Relaxed surfaces of FeGe2 (I4/mcm)

Miller indices refer to the conventional cell with roughly a = 5.9 Å, c = 5.0 Å. A slab's termination, or an adsorbate's site, needn't be the most stable one. Unless it was free, the lattice is the bulk crystal's, which may come from another functional.

A (101) slab with C added as an adsorbate (1 C, 24 Fe and 48 Ge atoms, net moment 0.4 μB), relaxed in r2SCAN with the first 36 atoms held:
73
Lattice="5.9114 7.6896 0 -5.9114 7.6896 0 0 0 24.3126" pbc="T T F"
Ge 1.63 5.079 5.915
Ge -1.325 8.923 5.915
Ge 4.586 8.923 5.915
Ge 1.63 12.768 5.915
Fe 0.023 6.904 6.256
Fe -2.932 10.749 6.256
Fe 2.979 10.749 6.256
Fe 0.023 14.594 6.256
Ge -1.078 4.612 6.359
Ge -4.034 8.457 6.359
Ge 1.878 8.457 6.359
Ge -1.078 12.302 6.359
Ge 0.844 3.071 7.562
Ge -2.111 6.915 7.562
Ge 3.8 6.915 7.562
Ge 0.844 10.76 7.562
Fe -0.004 0.766 8.123
Fe -2.96 4.61 8.123
Fe 2.951 4.61 8.123
Fe -0.004 8.455 8.123
Ge 0.913 6.113 8.449
Ge -2.043 9.958 8.449
Ge 3.869 9.958 8.449
Ge 0.913 13.803 8.449
Ge -0.905 4.708 9.562
Ge -3.861 8.552 9.562
Ge 2.051 8.552 9.562
Ge -0.905 12.397 9.562
Fe -0.002 2.368 9.971
Fe -2.958 6.213 9.971
Fe 2.954 6.213 9.971
Fe -0.002 10.058 9.971
Ge 2.038 3.841 10.309
Ge -0.917 7.686 10.309
Ge 4.994 7.686 10.309
Ge 2.038 11.531 10.309
Ge 0.915 6.309 11.492
Ge -2.03 10.139 11.504
Ge 3.875 10.135 11.492
Ge 0.914 13.969 11.493
Fe -2.96 7.765 11.829
Fe 2.969 7.775 11.844
Fe 0.006 11.608 11.843
Fe 0 3.928 11.874
Ge -2.049 5.418 12.247
Ge 3.89 5.44 12.227
Ge 0.894 1.584 12.253
Ge 0.915 9.274 12.256
Ge 2.036 4.033 13.294
Ge -0.923 7.873 13.352
Ge 5.015 7.892 13.416
Ge 2.037 11.676 13.359
Fe -0.009 5.596 13.676
Fe -2.927 9.326 13.68
Fe 2.985 9.347 13.704
Fe -0.011 13.192 13.706
Ge -3.882 7.022 14.155
Ge 2.08 7.003 14.225
Ge -0.876 10.874 14.249
Ge -0.75 3.339 14.402
Ge 3.867 5.514 15.396
Ge -1.98 5.567 15.371
Ge 1.051 9.36 15.423
Fe -3.133 10.894 15.461
Fe -0.09 7.096 15.578
Fe 2.955 10.876 15.566
Fe -0.081 14.661 15.602
C 0.794 3.055 15.678
Ge 4.114 8.717 15.889
Ge -1.848 8.802 15.935
Ge 1.216 12.565 15.861
Ge 0.98 4.969 16.194
Ge -4.602 8.91 16.165

A (101) slab with C added as an adsorbate (1 C, 24 Fe and 48 Ge atoms, net moment 0.7 μB), relaxed in r2SCAN with the first 36 atoms held:
73
Lattice="5.9114 7.6896 0 -5.9114 7.6896 0 0 0 24.3126" pbc="T T F"
Ge 1.63 5.079 5.915
Ge -1.325 8.923 5.915
Ge 4.586 8.923 5.915
Ge 1.63 12.768 5.915
Fe 0.023 6.904 6.256
Fe -2.932 10.749 6.256
Fe 2.979 10.749 6.256
Fe 0.023 14.594 6.256
Ge -1.078 4.612 6.359
Ge -4.034 8.457 6.359
Ge 1.878 8.457 6.359
Ge -1.078 12.302 6.359
Ge 0.844 3.071 7.562
Ge -2.111 6.915 7.562
Ge 3.8 6.915 7.562
Ge 0.844 10.76 7.562
Fe -0.004 0.766 8.123
Fe -2.96 4.61 8.123
Fe 2.951 4.61 8.123
Fe -0.004 8.455 8.123
Ge 0.913 6.113 8.449
Ge -2.043 9.958 8.449
Ge 3.869 9.958 8.449
Ge 0.913 13.803 8.449
Ge -0.905 4.708 9.562
Ge -3.861 8.552 9.562
Ge 2.051 8.552 9.562
Ge -0.905 12.397 9.562
Fe -0.002 2.368 9.971
Fe -2.958 6.213 9.971
Fe 2.954 6.213 9.971
Fe -0.002 10.058 9.971
Ge 2.038 3.841 10.309
Ge -0.917 7.686 10.309
Ge 4.994 7.686 10.309
Ge 2.038 11.531 10.309
Ge -2.068 10.085 11.418
Ge 0.906 6.295 11.511
Ge 3.868 10.149 11.52
Ge 0.933 14.002 11.499
Fe 0.006 3.916 11.849
Fe 2.948 7.783 11.84
Fe 0.017 11.632 11.812
Fe -2.943 7.762 11.858
Ge 3.855 5.458 12.23
Ge 0.912 1.576 12.275
Ge -2.043 5.415 12.271
Ge 0.899 9.275 12.263
Ge 2.053 3.996 13.377
Ge -0.929 7.861 13.444
Ge 4.996 7.868 13.361
Ge 2.02 11.725 13.461
Fe 0.013 13.248 13.647
Fe 0.036 5.501 13.723
Fe -2.94 9.362 13.694
Fe 2.952 9.357 13.713
Ge -0.959 10.919 13.877
Ge 2.073 7.059 14.223
Ge -0.822 3.203 14.281
Ge -3.795 6.986 14.262
Ge 3.949 5.624 15.339
Ge -1.939 5.493 15.412
Ge 1.181 1.637 15.469
Fe 0.01 6.996 15.605
Fe -2.751 10.88 15.629
Fe 2.947 10.877 15.596
Fe 0.001 14.69 15.581
Ge 1.14 9.226 15.836
C -0.528 10.614 15.754
Ge 1.326 4.922 15.916
Ge 4.334 8.843 15.892
Ge 0.763 12.209 15.989
Ge -1.59 8.782 16.076

A (101) slab with O added as an adsorbate (24 Fe, 48 Ge and 1 O atoms, net moment 0.3 μB), relaxed in r2SCAN with the first 36 atoms held:
73
Lattice="5.9114 7.6896 0 -5.9114 7.6896 0 0 0 24.3126" pbc="T T F"
Ge 1.63 5.079 5.915
Ge -1.325 8.923 5.915
Ge 4.586 8.923 5.915
Ge 1.63 12.768 5.915
Fe 0.023 6.904 6.256
Fe -2.932 10.749 6.256
Fe 2.979 10.749 6.256
Fe 0.023 14.594 6.256
Ge -1.078 4.612 6.359
Ge -4.034 8.457 6.359
Ge 1.878 8.457 6.359
Ge -1.078 12.302 6.359
Ge 0.844 3.071 7.562
Ge -2.111 6.915 7.562
Ge 3.8 6.915 7.562
Ge 0.844 10.76 7.562
Fe -0.004 0.766 8.123
Fe -2.96 4.61 8.123
Fe 2.951 4.61 8.123
Fe -0.004 8.455 8.123
Ge 0.913 6.113 8.449
Ge -2.043 9.958 8.449
Ge 3.869 9.958 8.449
Ge 0.913 13.803 8.449
Ge -0.905 4.708 9.562
Ge -3.861 8.552 9.562
Ge 2.051 8.552 9.562
Ge -0.905 12.397 9.562
Fe -0.002 2.368 9.971
Fe -2.958 6.213 9.971
Fe 2.954 6.213 9.971
Fe -0.002 10.058 9.971
Ge 2.038 3.841 10.309
Ge -0.917 7.686 10.309
Ge 4.994 7.686 10.309
Ge 2.038 11.531 10.309
Ge 0.91 6.262 11.46
Ge 3.883 10.146 11.501
Ge -2.054 10.156 11.502
Ge 0.913 13.987 11.504
Fe -2.96 7.774 11.833
Fe -0.001 11.623 11.838
Fe 0.015 3.924 11.851
Fe 2.966 7.76 11.859
Ge -2.041 5.421 12.249
Ge 0.906 9.297 12.207
Ge 0.889 1.575 12.27
Ge 3.864 5.418 12.267
Ge -0.95 7.879 13.332
Ge 2.044 4.033 13.42
Ge 4.976 7.829 13.409
Ge 2.041 11.701 13.367
Fe 0.017 5.537 13.706
Fe -2.951 9.379 13.686
Fe 2.971 9.392 13.673
Fe 0.018 13.204 13.703
Ge 1.895 7.234 14.096
Ge -0.841 3.208 14.227
Ge -3.807 7.043 14.19
Ge -0.845 10.864 14.21
Ge -1.884 5.498 15.41
Ge 1.123 1.636 15.475
O 2.776 6.391 15.528
Ge 1.029 9.417 15.469
Fe -0.131 7.105 15.557
Fe -2.957 10.875 15.6
Fe 2.948 10.888 15.568
Fe 0.067 14.748 15.581
Ge -1.584 12.996 15.773
Ge 1.356 5.054 15.933
Ge -1.713 8.858 15.93
Ge 4.335 8.89 15.889
Ge 1.423 12.758 15.925

A (101) slab with O added as an adsorbate (24 Fe, 48 Ge and 1 O atoms, net moment 0.6 μB), relaxed in r2SCAN with the first 36 atoms held:
73
Lattice="5.9114 7.6896 0 -5.9114 7.6896 0 0 0 24.3126" pbc="T T F"
Ge 1.63 5.079 5.915
Ge -1.325 8.923 5.915
Ge 4.586 8.923 5.915
Ge 1.63 12.768 5.915
Fe 0.023 6.904 6.256
Fe -2.932 10.749 6.256
Fe 2.979 10.749 6.256
Fe 0.023 14.594 6.256
Ge -1.078 4.612 6.359
Ge -4.034 8.457 6.359
Ge 1.878 8.457 6.359
Ge -1.078 12.302 6.359
Ge 0.844 3.071 7.562
Ge -2.111 6.915 7.562
Ge 3.8 6.915 7.562
Ge 0.844 10.76 7.562
Fe -0.004 0.766 8.123
Fe -2.96 4.61 8.123
Fe 2.951 4.61 8.123
Fe -0.004 8.455 8.123
Ge 0.913 6.113 8.449
Ge -2.043 9.958 8.449
Ge 3.869 9.958 8.449
Ge 0.913 13.803 8.449
Ge -0.905 4.708 9.562
Ge -3.861 8.552 9.562
Ge 2.051 8.552 9.562
Ge -0.905 12.397 9.562
Fe -0.002 2.368 9.971
Fe -2.958 6.213 9.971
Fe 2.954 6.213 9.971
Fe -0.002 10.058 9.971
Ge 2.038 3.841 10.309
Ge -0.917 7.686 10.309
Ge 4.994 7.686 10.309
Ge 2.038 11.531 10.309
Ge 0.91 6.309 11.521
Ge -2.037 10.135 11.501
Ge 3.87 10.144 11.505
Ge 0.919 13.983 11.511
Fe 0.008 3.928 11.845
Fe -2.962 7.779 11.841
Fe 2.966 7.758 11.835
Fe 0 11.619 11.834
Ge 0.915 9.257 12.237
Ge 0.908 1.579 12.256
Ge -2.043 5.447 12.269
Ge 3.867 5.416 12.256
Ge 2.043 4.022 13.348
Ge 5.002 7.848 13.36
Ge -0.931 7.87 13.39
Ge 2.034 11.699 13.372
Fe 0.015 5.535 13.712
Fe -2.939 9.381 13.714
Fe 2.978 9.359 13.68
Fe -0.002 13.192 13.7
Ge -0.824 3.177 14.207
Ge -0.885 10.813 14.25
Ge -3.788 7.069 14.262
Ge 2.1 7.066 14.276
Ge -1.933 5.461 15.293
Ge 1.057 9.411 15.327
Ge 1.083 1.671 15.414
Ge 4.022 5.515 15.43
Fe 2.96 10.892 15.546
Fe -3.034 10.97 15.569
Fe -0.014 14.742 15.559
Fe -0.106 7.064 15.66
Ge 1.287 5.039 15.886
Ge 4.268 8.852 15.904
Ge 1.29 12.685 15.914
Ge -1.894 9.422 16.73
O -1.127 7.923 17.027

A (101) slab with O added as an adsorbate (24 Fe, 48 Ge and 1 O atoms, net moment 0.3 μB), relaxed in r2SCAN with the first 36 atoms held:
73
Lattice="5.9114 7.6896 0 -5.9114 7.6896 0 0 0 24.3126" pbc="T T F"
Ge 1.63 5.079 5.915
Ge -1.325 8.923 5.915
Ge 4.586 8.923 5.915
Ge 1.63 12.768 5.915
Fe 0.023 6.904 6.256
Fe -2.932 10.749 6.256
Fe 2.979 10.749 6.256
Fe 0.023 14.594 6.256
Ge -1.078 4.612 6.359
Ge -4.034 8.457 6.359
Ge 1.878 8.457 6.359
Ge -1.078 12.302 6.359
Ge 0.844 3.071 7.562
Ge -2.111 6.915 7.562
Ge 3.8 6.915 7.562
Ge 0.844 10.76 7.562
Fe -0.004 0.766 8.123
Fe -2.96 4.61 8.123
Fe 2.951 4.61 8.123
Fe -0.004 8.455 8.123
Ge 0.913 6.113 8.449
Ge -2.043 9.958 8.449
Ge 3.869 9.958 8.449
Ge 0.913 13.803 8.449
Ge -0.905 4.708 9.562
Ge -3.861 8.552 9.562
Ge 2.051 8.552 9.562
Ge -0.905 12.397 9.562
Fe -0.002 2.368 9.971
Fe -2.958 6.213 9.971
Fe 2.954 6.213 9.971
Fe -0.002 10.058 9.971
Ge 2.038 3.841 10.309
Ge -0.917 7.686 10.309
Ge 4.994 7.686 10.309
Ge 2.038 11.531 10.309
Ge 0.915 6.284 11.509
Ge -2.039 10.147 11.5
Ge 3.878 10.15 11.516
Ge 0.922 13.97 11.498
Fe -2.947 7.767 11.846
Fe 2.956 7.764 11.832
Fe 0.003 11.619 11.84
Fe 0.003 3.929 11.854
Ge -2.048 5.404 12.231
Ge 0.919 9.288 12.232
Ge 0.904 1.591 12.254
Ge 3.865 5.426 12.261
Ge -0.891 7.921 13.349
Ge 4.996 7.855 13.331
Ge 2.03 4.014 13.375
Ge 2.036 11.685 13.383
Fe -0.023 5.511 13.745
Fe 2.956 9.341 13.681
Fe -2.948 9.378 13.683
Fe 0.041 13.207 13.716
Ge -0.836 3.182 14.224
Ge 2.118 7.042 14.203
Ge -3.874 7.078 14.211
Ge -0.853 10.902 14.242
Ge -1.977 5.944 15.343
Ge 1.071 1.653 15.446
Ge 3.988 5.546 15.392
Fe 0.035 7.141 15.548
Ge 1.066 9.379 15.451
Fe 2.979 10.823 15.555
Fe -2.994 10.918 15.56
Fe -0.031 14.742 15.567
Ge 1.299 5.06 15.925
Ge 4.245 8.778 15.852
Ge -1.661 8.894 15.928
Ge 1.022 12.427 16.178
O -2.896 4.822 16.48

A (101) slab (24 Fe and 48 Ge atoms), relaxed in r2SCAN with the first 36 atoms held:
72
Lattice="5.9114 7.6896 0 -5.9114 7.6896 0 0 0 24.3126" pbc="T T F"
Ge 1.63 5.079 5.915
Ge -1.325 8.923 5.915
Ge 4.586 8.923 5.915
Ge 1.63 12.768 5.915
Fe 0.023 6.904 6.256
Fe -2.932 10.749 6.256
Fe 2.979 10.749 6.256
Fe 0.023 14.594 6.256
Ge -1.078 4.612 6.359
Ge -4.034 8.457 6.359
Ge 1.878 8.457 6.359
Ge -1.078 12.302 6.359
Ge 0.844 3.071 7.562
Ge -2.111 6.915 7.562
Ge 3.8 6.915 7.562
Ge 0.844 10.76 7.562
Fe -0.004 0.766 8.123
Fe -2.96 4.61 8.123
Fe 2.951 4.61 8.123
Fe -0.004 8.455 8.123
Ge 0.913 6.113 8.449
Ge -2.043 9.958 8.449
Ge 3.869 9.958 8.449
Ge 0.913 13.803 8.449
Ge -0.905 4.708 9.562
Ge -3.861 8.552 9.562
Ge 2.051 8.552 9.562
Ge -0.905 12.397 9.562
Fe -0.002 2.368 9.971
Fe -2.958 6.213 9.971
Fe 2.954 6.213 9.971
Fe -0.002 10.058 9.971
Ge 2.038 3.841 10.309
Ge -0.917 7.686 10.309
Ge 4.994 7.686 10.309
Ge 2.038 11.531 10.309
Ge 0.918 6.296 11.506
Ge -2.038 10.141 11.504
Ge 3.873 10.14 11.505
Ge 0.918 13.986 11.505
Fe 0.003 3.922 11.844
Fe -2.952 7.769 11.843
Fe 2.96 7.767 11.844
Fe 0.003 11.613 11.843
Ge 0.907 1.584 12.252
Ge -2.048 5.429 12.251
Ge 3.863 5.428 12.251
Ge 0.908 9.273 12.25
Ge 2.044 4.023 13.367
Ge -0.912 7.868 13.365
Ge 5 7.868 13.368
Ge 2.043 11.712 13.365
Fe 0.004 5.526 13.691
Fe -2.952 9.371 13.691
Fe 2.959 9.37 13.692
Fe 0.006 13.215 13.691
Ge -0.843 3.221 14.257
Ge -3.798 7.064 14.25
Ge 2.112 7.065 14.255
Ge -0.845 10.908 14.251
Ge 1.083 1.674 15.459
Ge -1.877 5.525 15.454
Ge 4.039 5.521 15.456
Ge 1.077 9.368 15.455
Fe -0.025 7.078 15.561
Fe -2.98 10.924 15.562
Fe 2.929 10.922 15.562
Fe -0.022 14.766 15.563
Ge 1.323 5.058 15.902
Ge -1.631 8.902 15.901
Ge 4.281 8.901 15.9
Ge 1.324 12.747 15.901
